Relaxed crystal structures

MnHg (Pm-3m), relaxed in r2SCAN:
{"group": "Pm-3m", "cell": {"a": 3.317}, "sites": [["Mn", "1a", 0, 0, 0], ["Hg", "1b", 0.5, 0.5, 0.5]]}

MnCd (Pm-3m), relaxed in r2SCAN:
{"group": "Pm-3m", "cell": {"a": 3.312}, "sites": [["Mn", "1a", 0, 0, 0], ["Cd", "1b", 0.5, 0.5, 0.5]]}

MnAl (P4/mmm), relaxed in r2SCAN:
{"group": "P4/mmm", "cell": {"a": 2.784, "c": 3.584}, "sites": [["Mn", "1a", 0, 0, 0], ["Al", "1d", 0.5, 0.5, 0.5]]}
